Relaxed structures: amorphous Ta63Al25W7Zr5 oxide

A learned potential made each cell by melting and quenching, and DFT then relaxed it at 0 K.

A cell of the glass, with its volume free (Al7O68Ta19W2Zr2), relaxed in r2SCAN+rVV10:
98
Lattice="10.8676 0 0 0 10.8676 0 0 0 10.8676" pbc="T T T"
Zr 6.34 1.666 0.039
W 0.208 7.947 0.336
O 1.845 0.601 0.406
Ta 5.518 6.933 0.443
O 9.841 5.101 0.506
O 7.257 5.967 0.569
O 1.468 6.73 0.644
Zr 1.208 4.619 0.763
O 9.217 7.763 0.775
O 4.409 1.543 0.879
Ta 9.553 3 0.896
O 3.983 9.903 1.14
Ta 4.063 3.39 1.448
O 4.119 7.424 1.613
W 2.98 0.22 1.836
O 9.662 1.446 1.871
O 6.936 1.509 1.964
O 7.975 3.871 2.049
O 5.356 5.38 2.019
O 0.164 8.419 2.148
O 2.514 2.342 2.244
O 2.807 4.805 2.313
O 0.069 3.773 2.387
O 7.305 7.446 2.546
Ta 7.255 5.515 2.667
Ta 9.056 8.283 2.813
O 9.09 10.089 2.774
O 5.178 3.05 2.928
O 1.837 10.114 2.861
Ta 3.732 6.35 3.183
O 3.953 0.622 3.47
O 2.268 7.363 3.518
Al 1.455 2.793 3.588
O 9.084 5.813 3.571
Ta 6.861 2.44 3.654
Ta 9.594 0.899 3.797
Al 10.01 4.292 3.845
Al 1.181 8.7 3.769
O 0.486 1.396 3.928
O 8.956 2.788 4.115
O 6.817 4.484 4.296
O 10.361 8.053 4.303
O 7.583 0.706 4.361
O 5.16 6.762 4.379
O 0.693 4.097 4.681
O 7.989 8.694 4.681
O 2.749 2.656 5.03
Ta 4.078 1.159 5.201
O 3.227 5.438 5.212
O 5.689 2.185 5.255
O 5.363 10.406 5.272
O 1.559 9.061 5.472
O 9.834 0.084 5.563
Al 2.115 4.205 5.715
Ta 7.065 10.087 5.725
Ta 9.262 7.518 5.856
Al 6.992 4.954 6.004
Al 4.49 6.404 5.993
O 7.778 6.475 6.148
O 10.535 6.224 6.428
O 3.179 0.079 6.451
O 8.061 3.725 6.612
O 3.95 7.935 6.65
O 5.529 5.283 6.971
Ta 2.577 9.107 6.998
O 7.73 0.393 7.051
O 9.351 8.873 7.06
O 1.562 4.421 7.354
O 6.527 9.044 7.358
Ta 9.643 0.035 7.491
O 1.626 7.534 7.893
O 9.727 1.886 8.046
O 0.616 10.427 7.959
Ta 0.588 6.004 8.103
O 3.861 3.681 8.308
Ta 8.46 3.292 8.355
O 6.522 2.751 8.569
O 9.698 4.827 8.666
O 1.962 1.866 8.786
O 3.109 9.923 8.832
Ta 5.448 4.34 8.903
Al 2.24 3.59 8.987
O 7.39 4.968 9.103
Ta 7.165 9.362 9.09
O 8 7.579 9.214
O 8.872 10.207 9.18
Ta 1.765 0.152 9.412
O 1.349 5.059 9.602
O 10.479 7.037 9.581
O 6.327 0.068 9.801
O 4.845 6.007 9.849
Ta 8.7 6.066 10.051
O 8.285 2.582 10.377
O 0.788 9.394 10.413
O 6.124 8.501 10.572
O 0.237 2.942 10.78
O 5.446 3.592 10.793
O 2.832 3.684 10.792

A cell of the glass, with its volume free (Al8O70Ta20W2Zr), relaxed in r2SCAN+rVV10:
101
Lattice="11.1942 0 0 0 11.1942 0 0 0 11.1942" pbc="T T T"
W 3.731 0.123 0.023
O 2.215 10.357 0.048
O 7.868 2.748 0.059
O 5.614 1.185 0.222
O 5.291 3.99 0.227
O 8.967 8.07 0.156
Al 8.528 6.36 0.268
O 10.676 10.239 0.506
Ta 1.364 2.88 0.62
O 0.555 4.648 0.823
O 1.124 7.767 0.789
O 4.808 10.119 0.777
O 3.108 1.619 0.95
O 6.989 5.966 1.032
Al 0.996 9.487 0.983
Ta 6.664 11.086 1.29
Ta 2.006 6.266 1.415
O 9.854 3.206 1.687
O 8.051 0.929 1.927
Ta 6.166 4.574 1.894
O 9.438 6.199 1.851
O 7.162 9.226 1.929
O 2.567 3.894 1.985
O 0.874 1.683 2.219
Ta 10.532 4.939 2.49
O 5.288 2.72 2.582
O 3.241 7.086 2.567
O 1.308 10.015 2.607
Al 8.551 2.414 2.684
O 7.597 3.866 2.841
Ta 3.541 2.585 2.961
O 5.022 5.443 3.033
O 0.876 5.878 2.991
O 5.874 11.056 3.061
Ta 1.152 0.351 3.575
O 3.044 0.89 3.56
Ta 6.535 9.361 3.669
O 4.651 8.86 4.004
Ta 4.39 6.982 4.098
O 10.119 4.385 4.26
O 10.556 11.062 4.296
O 8.876 2.021 4.41
O 6.583 7.438 4.405
O 7.973 10.106 4.623
O 3.446 3.351 4.773
O 0.703 2.33 5.03
O 1.768 10.874 5.33
O 3.141 6.802 5.425
Ta 9.979 2.978 5.526
O 5.407 5.444 5.546
Ta 9.502 10.579 5.741
Al 4.736 3.91 5.935
O 1.183 4.893 5.976
Al 6.548 6.686 5.991
O 9.214 8.66 6.214
Ta 1.905 3.253 6.277
O 5.509 2.405 6.462
Al 1.957 6.362 6.639
O 0.83 7.675 6.633
O 10.127 1.293 6.773
O 9.088 3.994 6.812
O 8.012 0.086 6.886
O 11.068 10.075 6.888
O 5.645 7.908 6.991
O 2.937 1.226 7.082
Ta 1.749 10.742 7.15
O 3.469 3.965 7.19
O 7.451 6.165 7.371
Ta 10.458 8.028 7.487
O 3.019 9.466 7.533
O 5.579 10.752 7.614
O 0.714 2.89 7.732
Ta 4.727 1.415 7.828
Al 4.716 9.206 7.826
O 10.009 6.299 8.056
O 2.306 6.027 8.303
Ta 10.734 1.654 8.643
Ta 8.69 4.928 8.59
O 7.697 9.128 8.621
W 7.518 10.918 8.554
O 0.954 0.392 8.741
Ta 6.277 7.142 8.817
O 6.564 1.284 8.974
O 7.066 3.99 9.001
O 5.109 5.772 9.042
O 9.289 0.218 9.106
O 4.59 2.796 9.126
O 9.505 3.103 9.101
O 10.511 8.876 9.19
Zr 3.347 4.816 9.371
O 5.184 8.564 9.392
O 3.919 0.271 9.457
O 7.791 6.512 9.758
O 2.222 3.263 10.248
Ta 6.269 2.845 10.304
O 9.354 4.976 10.574
Ta 9.399 9.609 10.558
O 11.034 2.152 10.721
O 7.634 10.57 10.733
Al 9.558 3.244 11.017
O 3.019 5.776 11.126

A cell of the glass, with its volume free (Al8O67Ta18W2Zr2), relaxed in r2SCAN+rVV10:
97
Lattice="10.7704 0 0 0 10.7704 0 0 0 10.7704" pbc="T T T"
O 6.954 10.267 0.134
O 5.641 4.327 0.183
Ta 1.482 6.267 0.319
O 9.173 8.747 0.272
O 4.112 9.236 0.304
Zr 1.48 1.173 0.468
O 10.383 2.5 0.485
O 3.3 6.032 0.592
O 1.237 8.028 0.739
O 7.612 2.257 0.76
O 10.682 10.663 0.912
Ta 5.183 5.878 0.99
Ta 9.043 1.115 1.091
Al 10.554 8.848 1.376
O 0.934 5.182 1.72
O 7.051 6.423 1.73
O 5.291 0.039 1.815
O 1.821 2.599 1.816
O 2.454 10.693 1.759
Ta 0.178 3.459 2.109
O 9.679 7.148 2.063
Ta 3.824 9.571 2.307
O 8.108 0.011 2.355
O 9.212 4.499 2.45
O 4.476 7.739 2.365
O 4.87 5.164 2.698
W 8.46 6.13 2.798
O 10.039 1.782 2.855
O 0.269 9.014 3.055
Ta 6.525 0.305 3.346
O 6.562 2.074 3.738
Al 4.434 6.529 3.664
O 0.664 3.72 4.034
O 4.85 10.114 4.037
O 2.696 9.095 4.062
O 2.769 6.34 4.157
O 8.317 7.153 4.332
O 7.34 4.916 4.369
Ta 0.847 8.174 4.566
O 1.98 1.176 4.692
O 0.338 6.356 4.657
Al 7.355 3.217 4.839
O 7.449 10.213 4.777
Zr 10.635 1.899 4.91
O 3.295 3.74 4.944
O 5.545 6.875 4.917
Ta 1.784 4.999 4.972
O 9.007 2.813 5.104
O 10.168 8.855 5.546
Ta 7.124 6.331 5.749
Ta 3.663 9.85 5.684
Ta 3.049 2.124 5.877
O 4.664 1.005 5.95
O 2.052 8.263 6.222
Ta 8.522 9.63 6.211
O 9.993 0.491 6.274
O 6.598 2.99 6.41
O 1.2 2.909 6.524
O 7.555 8.079 6.58
O 4.734 8.848 6.697
O 1.98 5.399 6.825
O 2.529 0.066 6.938
O 8.284 5.248 7.016
O 7.539 0.368 7.26
Al 6.063 1.461 7.349
O 5.895 6.088 7.35
O 3.447 2.821 7.714
O 10.536 6.782 7.708
Al 7.542 3.741 7.829
O 8.94 2.635 7.912
Ta 1.599 7.338 7.851
Ta 9.476 0.952 8.134
O 9.239 9.586 8.117
Ta 1.572 3.923 8.282
O 3.464 7.406 8.425
Ta 5.302 7.523 8.371
O 4.936 0.617 8.524
O 10.6 4.276 8.536
Al 1.767 10.552 8.481
O 1.249 8.917 8.743
O 0.502 0.964 8.798
O 6.436 2.658 8.776
W 9.261 5.873 8.875
O 6.165 9.186 8.966
O 8.162 7.333 9.083
Al 3.728 1.915 9.234
O 1.808 5.719 9.218
O 8.063 4.63 9.398
Ta 8.113 9.257 9.677
O 2.804 0.413 9.773
O 2.204 2.928 9.822
O 8.854 0.472 9.926
O 5.56 6.923 10.109
O 10.283 6.121 10.335
Ta 5.198 10.542 10.338
Al 6.297 2.806 10.516
O 4.84 1.753 10.689

A cell of the glass, with its volume free (Al8O70Ta20W2Zr), relaxed in r2SCAN+rVV10:
101
Lattice="10.9904 0 0 0 10.9904 0 0 0 10.9904" pbc="T T T"
Ta 7.096 5.514 0.016
O 10.489 0.576 0.187
O 2.745 5.044 0.182
O 6.19 3.722 0.278
O 8.297 1.819 0.384
Ta 6.423 1.852 0.439
Al 1.083 6.122 0.421
O 1.163 2.419 0.526
Ta 2.941 3.062 0.635
O 4 10.036 0.673
Ta 10.118 3.367 0.901
O 10.45 6.919 0.877
O 4.533 1.894 1.213
O 0.312 4.711 1.16
O 8.566 9.545 1.203
W 10.205 8.619 1.296
O 8.507 4.395 1.426
O 6.222 0.185 1.527
O 0.625 9.765 1.518
O 1.783 7.286 1.618
Ta 0.62 0.761 1.724
O 6.811 5.953 1.949
O 2.508 1.142 1.952
Ta 4.207 0.145 2.141
O 4.349 7.263 2.069
O 3.475 3.86 2.335
Al 7.407 10.177 2.33
O 10.474 2.17 2.414
O 6.862 2.62 2.654
O 6.578 8.737 2.791
W 7.277 4.273 3.019
Ta 2.796 7.758 3.057
O 3.045 9.772 3.145
O 10.016 8.297 3.157
Ta 5.869 7.159 3.29
O 0.708 0.353 3.695
O 5.61 4.917 3.713
O 5.153 0.135 3.822
O 8.119 10.821 3.778
O 2.817 6.083 3.997
Ta 3.534 4.341 4.126
O 8.55 4.191 4.234
O 0.084 6.009 4.3
O 1.78 3.606 4.41
Al 1.275 1.915 4.472
O 1.38 8.58 4.508
O 4.545 7.88 4.564
O 2.791 1.065 4.723
O 7.147 6.721 4.654
Al 2.022 10.325 4.678
O 4.684 2.791 4.804
Ta 10.643 7.679 4.973
Ta 4.682 1.081 5.411
Ta 7.865 10.421 5.547
Zr 10.675 4.439 5.593
O 8.983 8.633 5.599
O 0.042 2.291 5.658
O 3.589 10.142 5.941
O 4.151 4.894 6.011
O 6.62 8.938 5.975
O 6.456 0.657 6.066
O 9.429 6.265 6.088
O 9.279 0.193 6.401
Ta 7.758 7.151 6.408
O 1.266 10.869 6.421
Ta 4.658 8.53 6.466
Al 10.824 0.887 6.724
O 0.441 7.703 6.845
O 1.075 5.058 6.906
O 7.119 5.174 6.984
O 9.513 3.844 7.133
O 5.706 6.983 7.14
O 3.096 7.646 7.071
O 3.909 1.336 7.34
Al 2.748 10.918 7.434
Ta 5.069 5.197 7.516
Ta 1.606 6.599 7.812
O 5.039 9.508 8.013
O 5.735 3.445 8.102
Ta 7.99 3.827 8.11
O 8.068 7.947 8.186
O 10.854 1.13 8.426
O 3.429 5.514 8.488
O 8.015 2.045 8.589
Al 4.707 2.106 8.75
O 2.909 10.409 9.078
O 8.408 10.64 9.343
O 8.234 4.9 9.611
O 1.136 6.524 9.625
Ta 9.476 1.191 9.657
O 5.71 1.157 9.835
Ta 8.11 8.831 9.84
O 3.533 2.768 9.882
O 5.551 5.822 9.927
Ta 4.383 9.42 9.874
O 10.037 3.123 10.062
O 3.65 7.755 10.082
Al 3.8 6.024 10.154
O 6.252 9.198 10.288
O 9.979 8.814 10.382
O 7.847 7.202 10.919

A cell of the glass, with its volume free (Al7O68Ta19W2Zr2), relaxed in r2SCAN+rVV10:
98
Lattice="10.8542 0 0 0 10.8542 0 0 0 10.8542" pbc="T T T"
O 4.976 2.617 0.025
O 1.215 7.216 0.081
O 8.646 2.944 0.162
Ta 4.254 4.38 0.353
O 6.79 8.677 0.444
O 10.553 4.977 0.665
O 0.389 1.687 0.786
O 3.628 8.578 0.823
O 1.044 9.625 0.972
Al 5.321 9.099 1.209
Al 2.761 10.183 1.194
O 4.677 10.776 1.207
O 2.719 2.353 1.329
O 2.509 5.006 1.33
Ta 2.663 6.912 1.332
O 8.783 0.488 1.444
O 8.03 5.043 1.382
Ta 4.925 1.734 1.726
O 4.553 6.27 1.659
O 4.667 3.843 2.196
O 6.651 1.562 2.302
Ta 9.708 4.698 2.298
O 9.459 2.79 2.754
O 0.728 4.105 2.934
O 10.023 6.521 2.927
O 5.448 8.877 2.931
Ta 2.363 3.34 2.96
O 2.383 7.418 3.102
O 2.872 10.183 3.078
Ta 8.375 1.336 3.175
Al 4.835 5.42 3.238
O 4.037 1.742 3.406
Ta 3.951 8.819 3.97
O 3.282 4.748 4.105
O 6.215 4.875 4.116
O 8.901 10.707 4.196
O 1.811 2.191 4.411
O 8.981 4.854 4.432
O 4.439 6.916 4.407
Al 3.237 0.696 4.579
O 7.628 2.373 4.588
Ta 9.99 6.696 4.82
O 0.925 5.918 5.03
O 10.558 8.454 5.015
Ta 2.697 6.294 5.189
O 4.373 10.162 5.198
Ta 7.398 4.132 5.296
O 8.345 7.431 5.626
O 2.465 8.239 5.61
O 1.86 0.116 5.761
Zr 8.933 9.547 5.855
O 3.707 1.823 5.993
O 6.773 9.761 6.07
Ta 1.793 2.059 6.512
O 6.215 3.055 6.514
O 7.078 5.485 6.765
O 9.996 5.886 6.807
O 8.549 0.51 6.87
O 8.697 3.349 6.907
O 10.813 1.889 6.971
O 1.592 3.924 6.978
O 3.048 6.092 7.031
Ta 1.825 9.459 6.955
O 5.184 7.924 7.108
O 10.714 10.002 7.074
Al 4.773 2.371 7.213
W 5.447 9.612 7.261
Ta 8.347 6.54 7.547
O 3.518 9.937 7.635
Ta 7.496 1.971 7.679
O 5.759 1.008 7.801
Zr 10.482 3.917 7.819
Al 10.074 0.563 7.937
O 4.107 3.838 7.946
O 8.542 8.471 7.861
O 2.317 1.62 8.263
W 2.803 4.985 8.516
O 1.365 8.743 8.707
O 6.413 9.517 8.847
O 0.991 5.429 8.883
O 8.792 1.296 9.034
O 7.123 3.27 9.067
O 9.248 5.156 9.118
O 0.124 2.858 9.408
O 7.447 6.705 9.369
O 0.244 0.29 9.504
O 3.562 5.947 9.835
Ta 7.881 8.566 9.794
O 2.693 3.622 9.974
O 9.815 7.596 10.112
Ta 1.734 1.869 10.239
Al 10.802 6.081 10.216
Ta 0.274 9.125 10.237
O 9.241 9.891 10.291
Ta 7.747 4.546 10.356
O 2.674 0.316 10.587
O 5.907 5.007 10.598
Ta 9.58 1.311 10.841

A cell of the glass, with its volume free (Al7O69Ta19W3Zr), relaxed in r2SCAN+rVV10:
99
Lattice="11.125 0 0 0 11.125 0 0 0 11.125" pbc="T T T"
Ta 6.079 7.596 0.04
O 3.456 3.126 0.321
O 6.759 1.146 0.443
O 3.94 0.391 0.549
Al 4.872 1.982 0.517
O 8.035 8.486 0.707
O 10.584 8.482 0.726
O 1.009 10.905 0.726
O 9.521 5.988 0.918
O 5.267 8.866 1.115
Ta 8.393 1.676 1.264
Ta 1.302 8.931 1.312
O 6.476 6.208 1.449
O 9.176 10.974 1.377
O 10.431 2.033 1.477
O 1.322 4.241 1.463
O 8.134 3.613 1.576
O 1.539 7.158 1.727
Al 4.394 10.257 1.716
O 3.772 5.725 2.005
O 5.329 2.5 2.119
Ta 9.182 9.179 2.227
W 0.203 0.68 2.274
Ta 8.34 5.351 2.269
Al 2.062 5.59 2.286
O 2.877 9.559 2.488
O 0.019 9.738 2.734
O 1.669 1.393 2.774
O 8.761 7.486 3.014
O 5.4 10.88 3.028
O 7.859 1.414 3.074
Ta 5.175 6.183 3.147
Ta 5.734 1.603 3.67
O 8.317 9.98 3.736
O 9.36 5.129 3.793
O 7.005 5.767 3.752
O 4.773 7.922 3.755
O 10.369 0.781 3.884
O 1.376 5.433 3.884
Al 3.309 8.951 4.12
O 4.49 5.102 4.462
O 4.202 2.067 4.605
O 6.664 3.099 4.557
Ta 8.739 0.525 4.831
O 2.022 8.058 4.819
Zr 6.031 9.626 4.914
Ta 8.45 6.61 5.033
O 10.304 7.327 4.991
Ta 0.884 6.673 5.125
O 6.777 0.452 5.171
O 7.215 7.932 5.214
O 4.137 9.953 5.209
Al 4.081 3.645 5.314
O 8.815 2.184 5.843
O 2.534 4.012 6.036
O 7.789 5.082 6.083
O 1.089 0.445 6.234
Ta 7.36 3.31 6.261
O 9.528 10.706 6.274
O 5.304 3.604 6.602
O 0.763 6.066 6.94
O 6.116 9.612 6.908
O 0.174 8.963 7
O 8.98 6.853 7.176
W 0.018 10.843 7.321
Ta 2.058 4.539 7.716
O 3.243 6.125 7.931
O 0.509 3.527 8.006
O 6.842 2.491 8.059
Ta 10.669 7.503 8.071
O 10.303 1.154 8.232
O 8.853 4.061 8.224
O 3.748 8.742 8.404
O 3.474 3.493 8.513
Ta 5.362 3.734 8.535
O 6.419 5.234 8.506
Al 8.198 5.758 8.49
Ta 5.384 10.027 8.52
O 1.109 10.602 8.866
O 3.844 0.098 9.022
O 6.632 0.141 9.039
Ta 10.078 2.883 9.016
O 1.128 7.462 9.2
Ta 3.031 7.366 9.312
O 9.79 8.655 9.277
O 9.932 6.11 9.363
O 6.118 8.755 9.657
Al 7.051 1.632 9.759
O 1.992 5.002 9.936
O 7.631 6.732 10.036
O 5.628 2.721 10.164
Ta 2.38 11.117 10.187
O 1.749 1.76 10.265
O 8.698 2.095 10.274
O 11.007 3.453 10.521
O 4.443 6.823 10.522
Ta 9.337 7.385 10.746
O 2.457 9.122 10.875
W 1.772 3.573 10.992
